Relaxed structures: P63/mmc Na3As(0001) on F-43m InP(111)B

3 cells of Na3As(0001) on 4 of InP(111)B, with [01-10] along [10-1]; the film is strained by −4.1% and −4.1% in the plane and +0.9% along its normal. The learned potential PET-MAD placed the film on the substrate, for up to three pairs of terminations. DFT then relaxed up to 6 Å on each side of the interface, with the rest of the substrate held and the rest of the film rigid, and the same atoms of each slab alone.

The interface (15 As, 28 In, 45 Na and 28 P atoms), relaxed in r2SCAN+rVV10:
116
Lattice="8.3241 0 0 -4.162 7.2089 0 0 0 57.6" pbc="T T F"
In 4.173 2.575 6.746
In -2.222 5.916 6.745
In 2.248 5.921 6.744
P 0.015 0.289 6.862
P -1.818 3.456 6.861
P 1.844 3.461 6.858
P 0.013 7.205 6.93
In 0.009 0.018 9.449
In -2.058 3.595 9.449
In 2.071 3.595 9.447
In 0.01 7.208 9.54
P 2.083 1.206 10.338
P 6.259 1.204 10.338
P 0.007 4.796 10.338
P 4.169 4.805 10.319
In 2.081 1.202 12.878
In 6.243 1.202 12.878
In 0 4.806 12.878
In 4.162 4.806 12.878
P 0 2.403 13.728
P 4.162 2.403 13.728
P -2.081 6.007 13.728
P 2.081 6.007 13.728
In 0 2.403 16.276
In 4.162 2.403 16.276
In -2.081 6.007 16.276
In 2.081 6.007 16.276
P 0 0 17.126
P 4.162 0 17.126
P -2.081 3.604 17.126
P 2.081 3.604 17.126
In 0 0 19.674
In 4.162 0 19.674
In -2.081 3.604 19.674
In 2.081 3.604 19.674
P 2.081 1.202 20.524
P 6.243 1.202 20.524
P 0 4.806 20.524
P 4.162 4.806 20.524
In 2.081 1.202 23.073
In 6.243 1.202 23.073
In 0 4.806 23.073
In 4.162 4.806 23.073
P 4.164 2.403 23.863
P -2.081 6.007 23.862
P 2.082 6.006 23.861
P 0 2.403 24.072
In 4.184 2.327 26.38
In 2.007 6.013 26.379
In -2.031 6.069 26.378
In -0.005 2.405 26.728
P 2.225 3.646 27.448
P 4.133 7.059 27.443
P 0.004 7.205 27.431
P 6.118 3.708 27.452
In 4.161 4.806 29.059
Na 1.871 0.567 29.508
Na 5.88 1.621 29.471
Na 0.616 4.945 29.492
As 0.01 2.395 31.429
Na 2.796 2.465 31.367
Na -1.433 4.772 31.435
As 0.005 7.203 31.516
Na 2.819 7.178 31.505
As 4.168 4.812 31.606
Na 1.469 0.096 32.846
Na 5.584 2.318 32.837
Na 1.291 4.786 32.841
Na 0.002 2.394 34.415
Na 4.17 4.803 34.523
Na 0.014 7.198 34.451
Na 2.783 2.396 35.942
As 5.557 2.394 35.943
Na -1.379 4.799 35.942
As 1.395 4.797 35.943
As -2.767 7.2 35.943
Na 2.783 7.202 35.942
Na 0.007 2.396 37.45
Na 4.169 4.799 37.45
Na 0.007 7.202 37.45
Na 5.555 2.395 38.938
Na 1.393 4.798 38.938
Na -2.769 7.201 38.938
As 0.011 2.397 40.447
Na 2.782 2.395 40.446
Na -1.38 4.798 40.446
As 4.173 4.799 40.447
As 0.011 7.202 40.447
Na 2.782 7.201 40.446
Na 5.557 2.395 41.958
Na 1.395 4.798 41.958
Na -2.767 7.201 41.958
Na 0.008 2.395 43.445
Na 4.171 4.798 43.445
Na 0.009 7.201 43.445
Na 2.783 2.396 44.955
As 5.557 2.394 44.956
Na -1.379 4.799 44.955
As 1.395 4.797 44.956
As -2.767 7.2 44.956
Na 2.783 7.202 44.955
Na 0.013 2.393 46.457
Na 4.175 4.796 46.457
Na 0.013 7.199 46.457
Na 5.562 2.391 47.926
Na 1.4 4.793 47.926
Na -2.762 7.197 47.926
Na 2.784 2.39 49.366
Na -1.378 4.793 49.366
Na 2.784 7.196 49.366
As 0.008 2.388 49.458
As 4.171 4.791 49.458
As 0.009 7.194 49.458
Na 5.559 2.393 50.926
Na 1.397 4.796 50.926
Na -2.765 7.199 50.926

The strained slab of P63/mmc Na3As(0001) alone (15 As and 45 Na atoms), relaxed in r2SCAN+rVV10:
60
Lattice="8.3241 0 0 -4.162 7.2089 0 0 0 34.56" pbc="T T F"
Na 5.693 2.509 6.804
Na 1.246 4.837 6.804
Na -2.705 7.03 6.804
Na 2.8 2.392 8.055
As 0.026 2.402 8.241
As 4.195 4.789 8.24
As 0.018 7.195 8.24
Na 2.801 7.198 8.248
Na -1.362 4.797 8.614
Na 1.406 0.113 9.781
Na 5.473 2.324 9.78
Na 1.521 4.739 9.781
Na -0.011 2.413 11.265
Na 4.222 4.817 11.262
Na 0.026 7.16 11.264
Na 2.798 2.394 12.781
As 5.572 2.392 12.782
Na -1.364 4.797 12.781
As 1.41 4.795 12.782
As -2.752 7.198 12.782
Na 2.798 7.2 12.781
Na 0.023 2.394 14.289
Na 4.184 4.797 14.289
Na 0.023 7.2 14.289
Na 5.571 2.393 15.776
Na 1.408 4.796 15.776
Na -2.754 7.199 15.776
As 0.026 2.394 17.285
Na 2.797 2.393 17.285
Na -1.365 4.796 17.285
As 4.188 4.797 17.285
As 0.026 7.2 17.285
Na 2.797 7.199 17.285
Na 5.572 2.393 18.796
Na 1.41 4.796 18.796
Na -2.752 7.199 18.796
Na 0.024 2.393 20.284
Na 4.186 4.796 20.284
Na 0.024 7.199 20.284
Na 2.798 2.394 21.794
As 5.572 2.392 21.795
Na -1.364 4.797 21.794
As 1.41 4.795 21.795
As -2.752 7.198 21.795
Na 2.798 7.2 21.794
Na 0.028 2.391 23.296
Na 4.19 4.794 23.296
Na 0.028 7.197 23.296
Na 5.578 2.389 24.764
Na 1.416 4.792 24.764
Na -2.746 7.194 24.764
Na 2.799 2.388 26.205
Na -1.363 4.791 26.205
Na 2.799 7.194 26.205
As 0.024 2.386 26.297
As 4.186 4.789 26.297
As 0.024 7.192 26.297
Na 5.574 2.391 27.765
Na 1.412 4.794 27.765
Na -2.75 7.197 27.765

The interface (15 As, 28 In, 45 Na and 28 P atoms), relaxed in r2SCAN+rVV10:
116
Lattice="8.3241 0 0 -4.162 7.2089 0 0 0 60.48" pbc="T T F"
P -2.079 6.01 7.008
In -2.077 3.839 8.577
In -3.952 7.098 8.583
In -0.203 7.091 8.584
P 6.247 1.202 9.166
In 2.088 3.614 9.467
P 2.087 1.191 9.757
P -0.014 4.817 9.757
P 4.189 4.822 9.758
In 6.242 1.203 11.946
In 2.081 1.203 12.283
In 0.002 4.806 12.282
In 4.161 4.806 12.284
P 0 2.403 13.043
P 4.162 2.403 13.043
P -2.081 6.007 13.043
P 2.081 6.007 13.043
In 0 2.403 15.591
In 4.162 2.403 15.591
In -2.081 6.007 15.591
In 2.081 6.007 15.591
P 0 0 16.441
P 4.162 0 16.441
P -2.081 3.604 16.441
P 2.081 3.604 16.441
In 0 0 18.99
In 4.162 0 18.99
In -2.081 3.604 18.99
In 2.081 3.604 18.99
P 2.081 1.202 19.839
P 6.243 1.202 19.839
P 0 4.806 19.839
P 4.162 4.806 19.839
In 2.081 1.202 22.388
In 6.243 1.202 22.388
In 0 4.806 22.388
In 4.162 4.806 22.388
P 0 2.403 23.238
P 4.162 2.403 23.238
P -2.081 6.007 23.238
P 2.081 6.007 23.238
In 0.032 2.412 25.776
In 4.117 2.407 25.791
In -2.124 6.017 25.786
In 2.059 5.997 25.798
P 8.296 0.017 26.609
P 6.248 3.593 26.571
P -0.038 7.199 26.641
P 2.066 3.617 26.706
In 8.306 0.028 29.146
In 6.022 3.453 29.073
In 4.066 0.319 29.158
In 1.964 3.661 29.309
P 4.163 4.827 30.09
P 6.221 1.154 30.197
P 1.989 1.232 30.274
Na 4.659 2.724 32.108
Na -0.284 4.28 32.083
Na -3.263 6.382 32.252
Na 1.817 6.896 32.916
Na 1.796 1.977 33.232
As -1 2.098 34.122
As 3.191 4.44 34.136
As -0.94 6.706 34.093
Na -2.406 4.415 34.783
Na 4.51 1.791 35.387
Na 0.613 4.48 35.4
Na -3.944 6.994 35.436
Na -0.997 2.078 37.08
Na 3.196 4.385 37.081
Na -1.025 6.792 37.064
Na 1.781 2.016 38.594
As 4.555 2.014 38.595
Na -2.381 4.419 38.594
As 0.393 4.417 38.595
As -3.769 6.82 38.595
Na 1.781 6.822 38.594
Na -0.995 2.015 40.102
Na 3.167 4.418 40.102
Na -0.995 6.821 40.102
Na 4.553 2.015 41.589
Na 0.391 4.418 41.589
Na -3.771 6.821 41.589
As -0.991 2.016 43.099
Na 1.78 2.015 43.098
Na -2.382 4.418 43.098
As 3.171 4.419 43.099
As -0.991 6.822 43.099
Na 1.78 6.821 43.098
Na 4.555 2.015 44.609
Na 0.393 4.418 44.609
Na -3.769 6.821 44.609
Na -0.994 2.015 46.097
Na 3.168 4.418 46.097
Na -0.994 6.821 46.097
Na 1.781 2.016 47.607
As 4.555 2.014 47.608
Na -2.381 4.419 47.607
As 0.393 4.417 47.608
As -3.769 6.82 47.608
Na 1.781 6.822 47.607
Na -0.989 2.013 49.109
Na 3.173 4.416 49.109
Na -0.989 6.819 49.109
Na 4.56 2.01 50.577
Na 0.398 4.413 50.577
Na -3.764 6.816 50.577
Na 1.782 2.01 52.018
Na -2.38 4.413 52.018
Na 1.782 6.816 52.018
As -0.993 2.008 52.11
As 3.169 4.411 52.11
As -0.993 6.814 52.11
Na 4.557 2.012 53.578
Na 0.395 4.415 53.578
Na -3.767 6.818 53.578
